Relaxed surfaces of Zr3Zn3N (Fd-3m)

Miller indices refer to the conventional cell with roughly a = 12.1 Å. A slab's termination, or an adsorbate's site, needn't be the most stable one. Unless it was free, the lattice is the bulk crystal's, which may come from another functional.

A (111) slab (8 N, 24 Zn and 24 Zr atoms), relaxed in RPBE with the first 28 atoms held:
56
Lattice="8.6588 0 0 -4.3294 7.4988 0 0 0 27.493" pbc="T T F"
Zr 0.602 2.847 6.34
Zr 3.727 2.847 6.34
Zr 2.165 5.554 6.34
Zn 6.494 1.25 6.352
N 2.165 1.226 6.627
N -0.02 5.011 6.627
N 4.35 5.011 6.627
Zr -2.165 4.421 7.109
Zr -3.748 7.163 7.109
Zr -0.582 7.163 7.109
Zn -0.77 2.055 8.681
Zn 5.1 2.055 8.681
Zn 2.165 7.138 8.681
Zr 2.165 1.88 8.904
Zr 0.546 4.684 8.904
Zr 3.784 4.684 8.904
Zn -2.165 6.249 9.329
Zn 0 0 10.214
Zn 4.329 0 10.214
Zn -2.165 3.749 10.214
N 2.165 3.749 10.214
Zn 6.494 1.25 11.057
Zr 0.557 2.821 11.552
Zr 3.772 2.821 11.552
Zr 2.165 5.606 11.552
Zn 2.165 0.378 11.673
Zn -0.755 5.435 11.673
Zn 5.084 5.435 11.673
Zr 4.896 0.327 13.317
Zr 8.092 0.327 13.317
Zr 6.494 3.095 13.317
N -0.001 2.499 13.746
N 4.331 2.499 13.746
N 2.165 6.25 13.746
Zn -2.165 6.249 13.754
Zr 2.165 1.907 14.172
Zr 0.569 4.671 14.172
Zr 3.76 4.671 14.172
Zn -2.165 4.6 15.799
Zn -3.593 7.073 15.799
Zn -0.737 7.073 15.799
Zr -0.584 2.162 15.96
Zr 4.914 2.162 15.96
Zr 2.165 6.924 15.96
Zn 2.165 3.749 16.408
Zn 2.165 1.218 17.27
N 6.494 1.25 17.329
Zn -0.028 5.015 17.27
Zn 4.357 5.015 17.27
Zn -2.165 6.249 18.186
Zr 4.882 0.319 18.535
Zr 8.106 0.319 18.535
Zr 6.494 3.111 18.535
Zn 0.74 2.927 18.703
Zn 3.589 2.927 18.703
Zn 2.165 5.394 18.703

A (111) slab with H added as an adsorbate (1 H, 8 N, 24 Zn and 24 Zr atoms), relaxed in RPBE with the first 28 atoms held:
57
Lattice="8.6588 0 0 -4.3294 7.4988 0 0 0 27.493" pbc="T T F"
Zn 0.741 2.928 6.288
Zn 3.588 2.928 6.288
Zn 2.165 5.393 6.288
Zr 4.881 0.318 6.458
Zr 8.108 0.318 6.458
Zr 6.494 3.113 6.458
Zn -2.165 6.249 6.804
Zn 2.165 1.218 7.722
N 6.494 1.25 7.663
Zn -0.027 5.015 7.722
Zn 4.357 5.015 7.722
Zn 2.165 3.749 8.588
Zr -0.584 2.163 9.031
Zr 4.913 2.163 9.031
Zr 2.165 6.923 9.031
Zn -2.165 4.602 9.192
Zn -3.591 7.073 9.192
Zn -0.738 7.073 9.192
Zr 2.165 1.893 10.815
Zr 0.557 4.678 10.815
Zr 3.772 4.678 10.815
N 0 2.5 11.244
N 4.329 2.5 11.244
Zn -2.165 6.249 11.244
N 2.165 6.249 11.244
Zr 4.887 0.322 11.673
Zr 8.102 0.322 11.673
Zr 6.494 3.106 11.673
Zn 2.165 0.378 13.321
Zn -0.755 5.435 13.321
Zn 5.084 5.435 13.321
Zr 0.568 2.827 13.434
Zr 3.762 2.827 13.434
Zr 2.165 5.593 13.434
Zn 6.494 1.25 13.921
Zn 4.339 0.006 14.791
Zn 8.649 0.006 14.791
N 2.165 3.749 14.79
Zn 6.494 3.738 14.791
Zn -2.165 6.249 15.663
Zr 2.165 1.883 16.101
Zr 0.548 4.683 16.101
Zr 3.781 4.682 16.102
Zn -0.771 2.054 16.318
Zn 5.101 2.054 16.318
Zn 2.165 7.14 16.318
Zr -2.165 4.406 17.872
Zr -3.76 7.17 17.872
Zr -0.569 7.17 17.872
N 2.165 1.222 18.367
N -0.024 5.013 18.367
N 4.353 5.013 18.368
Zn 6.494 1.25 18.608
Zr 0.601 2.847 18.677
Zr 3.728 2.847 18.677
Zr 2.165 5.555 18.677
H 2.165 3.749 19.83

A (111) slab with OH added as an adsorbate (1 H, 8 N, 1 O, 24 Zn and 24 Zr atoms), relaxed in RPBE with the first 28 atoms held:
58
Lattice="8.6588 0 0 -4.3294 7.4988 0 0 0 27.493" pbc="T T F"
Zn 0.741 2.928 6.288
Zn 3.588 2.928 6.288
Zn 2.165 5.393 6.288
Zr 4.881 0.318 6.458
Zr 8.108 0.318 6.458
Zr 6.494 3.113 6.458
Zn -2.165 6.249 6.804
Zn 2.165 1.218 7.722
N 6.494 1.25 7.663
Zn -0.027 5.015 7.722
Zn 4.357 5.015 7.722
Zn 2.165 3.749 8.588
Zr -0.584 2.163 9.031
Zr 4.913 2.163 9.031
Zr 2.165 6.923 9.031
Zn -2.165 4.602 9.192
Zn -3.591 7.073 9.192
Zn -0.738 7.073 9.192
Zr 2.165 1.893 10.815
Zr 0.557 4.678 10.815
Zr 3.772 4.678 10.815
N 0 2.5 11.244
N 4.329 2.5 11.244
Zn -2.165 6.249 11.244
N 2.165 6.249 11.244
Zr 4.887 0.322 11.673
Zr 8.102 0.322 11.673
Zr 6.494 3.106 11.673
Zn 2.165 0.378 13.319
Zn -0.755 5.435 13.319
Zn 5.084 5.435 13.319
Zr 0.569 2.828 13.433
Zr 3.76 2.828 13.433
Zr 2.165 5.592 13.433
Zn 6.494 1.25 13.921
Zn 4.34 0.006 14.789
Zn 8.648 0.006 14.789
N 2.165 3.75 14.793
Zn 6.494 3.737 14.789
Zn -2.165 6.249 15.662
Zr 2.165 1.889 16.108
Zr 0.554 4.679 16.108
Zr 3.775 4.679 16.108
Zn -0.774 2.053 16.315
Zn 5.103 2.053 16.315
Zn 2.165 7.143 16.315
Zr -2.165 4.401 17.867
Zr -3.765 7.173 17.867
Zr -0.564 7.172 17.867
N 2.165 1.204 18.357
N -0.04 5.023 18.357
N 4.37 5.022 18.357
Zn 6.494 1.249 18.604
Zr 0.568 2.828 18.675
Zr 3.763 2.827 18.676
Zr 2.164 5.594 18.676
O 2.165 3.748 20.07
H 2.165 3.749 21.042

A (111) slab with OH added as an adsorbate (1 H, 8 N, 1 O, 24 Zn and 24 Zr atoms), relaxed in RPBE with the first 28 atoms held:
58
Lattice="8.6588 0 0 -4.3294 7.4988 0 0 0 27.493" pbc="T T F"
Zr 0.602 2.847 6.34
Zr 3.727 2.847 6.34
Zr 2.165 5.554 6.34
Zn 6.494 1.25 6.352
N 2.165 1.226 6.627
N -0.02 5.011 6.627
N 4.35 5.011 6.627
Zr -2.165 4.421 7.109
Zr -3.748 7.163 7.109
Zr -0.582 7.163 7.109
Zn -0.77 2.055 8.681
Zn 5.1 2.055 8.681
Zn 2.165 7.138 8.681
Zr 2.165 1.88 8.904
Zr 0.546 4.684 8.904
Zr 3.784 4.684 8.904
Zn -2.165 6.249 9.329
Zn 0 0 10.214
Zn 4.329 0 10.214
Zn -2.165 3.749 10.214
N 2.165 3.749 10.214
Zn 6.494 1.25 11.057
Zr 0.557 2.821 11.552
Zr 3.772 2.821 11.552
Zr 2.165 5.606 11.552
Zn 2.165 0.378 11.673
Zn -0.755 5.435 11.673
Zn 5.084 5.435 11.673
Zr 4.902 0.331 13.327
Zr 8.086 0.331 13.327
Zr 6.494 3.088 13.327
N -0.003 2.498 13.751
N 4.332 2.498 13.751
Zn -2.165 6.249 13.755
N 2.165 6.252 13.751
Zr 2.165 1.903 14.163
Zr 0.565 4.673 14.163
Zr 3.764 4.673 14.163
Zn -2.165 4.595 15.792
Zn -3.597 7.076 15.792
Zn -0.733 7.076 15.792
Zr -0.566 2.173 15.993
Zr 4.895 2.173 15.992
Zr 2.164 6.902 15.992
Zn 2.165 3.749 16.371
Zn 2.164 1.195 17.249
Zn -0.047 5.026 17.249
Zn 4.376 5.026 17.25
N 6.494 1.25 17.332
Zn -2.165 6.249 18.172
Zr 4.856 0.304 18.536
Zr 8.132 0.304 18.537
Zr 6.494 3.141 18.537
Zn 0.782 2.951 18.638
Zn 3.547 2.951 18.639
Zn 2.164 5.346 18.639
O 6.494 1.25 19.882
H 6.493 1.249 20.852

A (111) slab (8 N, 24 Zn and 24 Zr atoms), relaxed in RPBE with the first 22 atoms held:
56
Lattice="8.6588 0 0 -4.3294 7.4988 0 0 0 27.493" pbc="T T F"
Zn -2.165 6.249 10.621
Zn 0 0 11.464
Zn 4.329 0 11.464
Zn -2.165 3.749 11.464
N 2.165 3.749 11.464
Zn 6.494 1.25 12.307
Zr 0.557 2.821 12.802
Zr 3.772 2.821 12.802
Zr 2.165 5.606 12.802
Zn 2.165 0.378 12.923
Zn -0.755 5.435 12.923
Zn 5.084 5.435 12.923
Zr 4.887 0.322 14.57
Zr 8.102 0.322 14.57
Zr 6.494 3.106 14.57
N 0 2.5 14.999
N 4.329 2.5 14.999
Zn -2.165 6.249 14.999
N 2.165 6.249 14.999
Zr 2.165 1.893 15.428
Zr 0.557 4.678 15.428
Zr 3.772 4.678 15.428
Zn 6.494 1.25 7.606
Zr 0.601 2.847 7.593
Zr 3.728 2.847 7.593
Zr 2.165 5.555 7.593
N 2.165 1.226 7.884
N -0.021 5.011 7.884
N 4.35 5.011 7.884
Zr -2.165 4.424 8.371
Zr -3.745 7.162 8.371
Zr -0.584 7.162 8.371
Zn -0.771 2.055 9.935
Zn 5.1 2.055 9.935
Zn 2.165 7.139 9.935
Zr 2.165 1.88 10.157
Zr 0.546 4.684 10.157
Zr 3.783 4.684 10.157
Zn -2.165 4.602 17.051
Zn -3.591 7.073 17.051
Zn -0.738 7.073 17.051
Zr -0.584 2.163 17.212
Zr 4.913 2.163 17.212
Zr 2.165 6.923 17.212
Zn 2.165 3.749 17.655
Zn 2.165 1.218 18.521
Zn -0.028 5.015 18.521
Zn 4.357 5.015 18.521
N 6.494 1.25 18.581
Zn -2.165 6.249 19.439
Zr 4.881 0.318 19.786
Zr 8.108 0.318 19.786
Zr 6.494 3.113 19.786
Zn 0.741 2.928 19.955
Zn 3.588 2.928 19.955
Zn 2.165 5.393 19.955

A (111) slab with H added as an adsorbate (1 H, 8 N, 24 Zn and 24 Zr atoms), relaxed in RPBE with the first 38 atoms held:
57
Lattice="8.6588 0 0 -4.3294 7.4988 0 0 0 27.493" pbc="T T F"
Zr 0.601 2.847 6.343
Zr 3.728 2.847 6.343
Zr 2.165 5.555 6.343
Zn 6.494 1.25 6.356
N 2.165 1.226 6.634
N -0.021 5.011 6.634
N 4.35 5.011 6.634
Zr -2.165 4.424 7.121
Zr -3.745 7.162 7.121
Zr -0.584 7.162 7.121
Zn -0.771 2.055 8.685
Zn 5.1 2.055 8.685
Zn 2.165 7.139 8.685
Zr 2.165 1.88 8.907
Zr 0.546 4.684 8.907
Zr 3.783 4.684 8.907
Zn -2.165 6.249 9.371
Zn 0 0 10.214
Zn 4.329 0 10.214
Zn -2.165 3.749 10.214
N 2.165 3.749 10.214
Zn 6.494 1.25 11.057
Zr 0.557 2.821 11.552
Zr 3.772 2.821 11.552
Zr 2.165 5.606 11.552
Zn 2.165 0.378 11.673
Zn -0.755 5.435 11.673
Zn 5.084 5.435 11.673
Zr 4.887 0.322 13.32
Zr 8.102 0.322 13.32
Zr 6.494 3.106 13.32
N 0 2.5 13.749
N 4.329 2.5 13.749
Zn -2.165 6.249 13.749
N 2.165 6.249 13.749
Zr 2.165 1.893 14.178
Zr 0.557 4.678 14.178
Zr 3.772 4.678 14.178
Zn -2.167 4.597 15.801
Zn -3.596 7.075 15.802
Zn -0.736 7.077 15.801
Zr -0.576 2.168 15.967
Zr 4.904 2.168 15.967
Zr 2.164 6.914 15.967
Zn 2.166 3.748 16.399
Zn 2.164 1.198 17.29
N 6.494 1.25 17.286
Zn -0.044 5.025 17.282
Zn 4.373 5.026 17.29
Zn -2.163 6.248 18.163
Zr 4.911 0.337 18.554
Zr 8.076 0.337 18.554
Zr 6.493 3.077 18.554
Zn 0.75 2.936 18.681
Zn 3.575 2.935 18.685
Zn 2.162 5.382 18.681
H 6.494 1.25 19.763

A (111) slab with OH added as an adsorbate (1 H, 8 N, 1 O, 24 Zn and 24 Zr atoms), relaxed in RPBE with the first 38 atoms held:
58
Lattice="8.6588 0 0 -4.3294 7.4988 0 0 0 27.493" pbc="T T F"
Zr 0.601 2.847 6.343
Zr 3.728 2.847 6.343
Zr 2.165 5.555 6.343
Zn 6.494 1.25 6.356
N 2.165 1.226 6.634
N -0.021 5.011 6.634
N 4.35 5.011 6.634
Zr -2.165 4.424 7.121
Zr -3.745 7.162 7.121
Zr -0.584 7.162 7.121
Zn -0.771 2.055 8.685
Zn 5.1 2.055 8.685
Zn 2.165 7.139 8.685
Zr 2.165 1.88 8.907
Zr 0.546 4.684 8.907
Zr 3.783 4.684 8.907
Zn -2.165 6.249 9.371
Zn 0 0 10.214
Zn 4.329 0 10.214
Zn -2.165 3.749 10.214
N 2.165 3.749 10.214
Zn 6.494 1.25 11.057
Zr 0.557 2.821 11.552
Zr 3.772 2.821 11.552
Zr 2.165 5.606 11.552
Zn 2.165 0.378 11.673
Zn -0.755 5.435 11.673
Zn 5.084 5.435 11.673
Zr 4.887 0.322 13.32
Zr 8.102 0.322 13.32
Zr 6.494 3.106 13.32
N 0 2.5 13.749
N 4.329 2.5 13.749
Zn -2.165 6.249 13.749
N 2.165 6.249 13.749
Zr 2.165 1.893 14.178
Zr 0.557 4.678 14.178
Zr 3.772 4.678 14.178
Zn -2.164 4.597 15.793
Zn -3.596 7.077 15.793
Zn -0.733 7.078 15.793
Zr -0.565 2.175 15.989
Zr 4.895 2.175 15.99
Zr 2.165 6.904 15.989
Zn 2.165 3.752 16.375
Zn 2.165 1.197 17.251
N 6.495 1.252 17.329
Zn -0.048 5.029 17.251
Zn 4.377 5.029 17.251
Zn -2.164 6.251 18.177
Zr 4.856 0.308 18.534
Zr 8.133 0.307 18.534
Zr 6.493 3.142 18.536
Zn 0.781 2.955 18.637
Zn 3.547 2.955 18.639
Zn 2.164 5.351 18.637
O 6.496 1.251 19.881
H 6.496 1.25 20.852

A (111) slab with S added as an adsorbate (8 N, 1 S, 24 Zn and 24 Zr atoms), relaxed in RPBE with the first 28 atoms held:
57
Lattice="8.6588 0 0 -4.3294 7.4988 0 0 0 27.493" pbc="T T F"
Zn 0.741 2.928 6.288
Zn 3.588 2.928 6.288
Zn 2.165 5.393 6.288
Zr 4.881 0.318 6.458
Zr 8.108 0.318 6.458
Zr 6.494 3.113 6.458
Zn -2.165 6.249 6.804
Zn 2.165 1.218 7.722
N 6.494 1.25 7.663
Zn -0.027 5.015 7.722
Zn 4.357 5.015 7.722
Zn 2.165 3.749 8.588
Zr -0.584 2.163 9.031
Zr 4.913 2.163 9.031
Zr 2.165 6.923 9.031
Zn -2.165 4.602 9.192
Zn -3.591 7.073 9.192
Zn -0.738 7.073 9.192
Zr 2.165 1.893 10.815
Zr 0.557 4.678 10.815
Zr 3.772 4.678 10.815
N 0 2.5 11.244
N 4.329 2.5 11.244
Zn -2.165 6.249 11.244
N 2.165 6.249 11.244
Zr 4.887 0.322 11.673
Zr 8.102 0.322 11.673
Zr 6.494 3.106 11.673
Zn 2.165 0.376 13.322
Zn -0.757 5.436 13.322
Zn 5.086 5.436 13.322
Zr 0.57 2.829 13.432
Zr 3.759 2.829 13.432
Zr 2.165 5.591 13.432
Zn 6.494 1.25 13.922
Zn 4.344 0.008 14.803
Zn 8.645 0.008 14.803
N 2.165 3.749 14.786
Zn 6.494 3.733 14.803
Zn -2.165 6.249 15.641
Zr 2.165 1.888 16.11
Zr 0.553 4.68 16.111
Zr 3.776 4.68 16.111
Zn -0.767 2.057 16.331
Zn 5.096 2.057 16.331
Zn 2.165 7.135 16.331
Zr -2.165 4.4 17.846
Zr -3.766 7.174 17.845
Zr -0.564 7.174 17.845
N 2.165 1.215 18.318
N -0.03 5.017 18.317
N 4.359 5.017 18.317
Zn 6.494 1.25 18.611
Zr 0.585 2.837 18.778
Zr 3.745 2.837 18.778
Zr 2.165 5.574 18.778
S 2.165 3.75 20.59

A (111) slab with S added as an adsorbate (8 N, 1 S, 24 Zn and 24 Zr atoms), relaxed in RPBE with the first 28 atoms held:
57
Lattice="8.6588 0 0 -4.3294 7.4988 0 0 0 27.493" pbc="T T F"
Zr 0.602 2.847 6.34
Zr 3.727 2.847 6.34
Zr 2.165 5.554 6.34
Zn 6.494 1.25 6.352
N 2.165 1.226 6.627
N -0.02 5.011 6.627
N 4.35 5.011 6.627
Zr -2.165 4.421 7.109
Zr -3.748 7.163 7.109
Zr -0.582 7.163 7.109
Zn -0.77 2.055 8.681
Zn 5.1 2.055 8.681
Zn 2.165 7.138 8.681
Zr 2.165 1.88 8.904
Zr 0.546 4.684 8.904
Zr 3.784 4.684 8.904
Zn -2.165 6.249 9.329
Zn 0 0 10.214
Zn 4.329 0 10.214
Zn -2.165 3.749 10.214
N 2.165 3.749 10.214
Zn 6.494 1.25 11.057
Zr 0.557 2.821 11.552
Zr 3.772 2.821 11.552
Zr 2.165 5.606 11.552
Zn 2.165 0.378 11.673
Zn -0.755 5.435 11.673
Zn 5.084 5.435 11.673
Zr 4.902 0.33 13.329
Zr 8.087 0.33 13.329
Zr 6.494 3.089 13.329
N -0.005 2.497 13.753
N 4.334 2.497 13.753
Zn -2.165 6.249 13.755
N 2.165 6.254 13.753
Zr 2.165 1.9 14.16
Zr 0.563 4.674 14.16
Zr 3.767 4.674 14.16
Zn -2.165 4.597 15.794
Zn -3.595 7.075 15.794
Zn -0.734 7.075 15.794
Zr -0.57 2.17 15.997
Zr 4.9 2.17 15.997
Zr 2.165 6.908 15.997
Zn 2.165 3.749 16.326
Zn 2.165 1.188 17.258
N 6.494 1.25 17.343
Zn -0.053 5.03 17.258
Zn 4.383 5.03 17.258
Zn -2.165 6.249 18.179
Zr 4.851 0.301 18.594
Zr 8.137 0.301 18.594
Zn 0.794 2.958 18.574
Zn 3.536 2.958 18.574
Zr 6.494 3.147 18.594
Zn 2.165 5.332 18.574
S 6.494 1.25 20.345
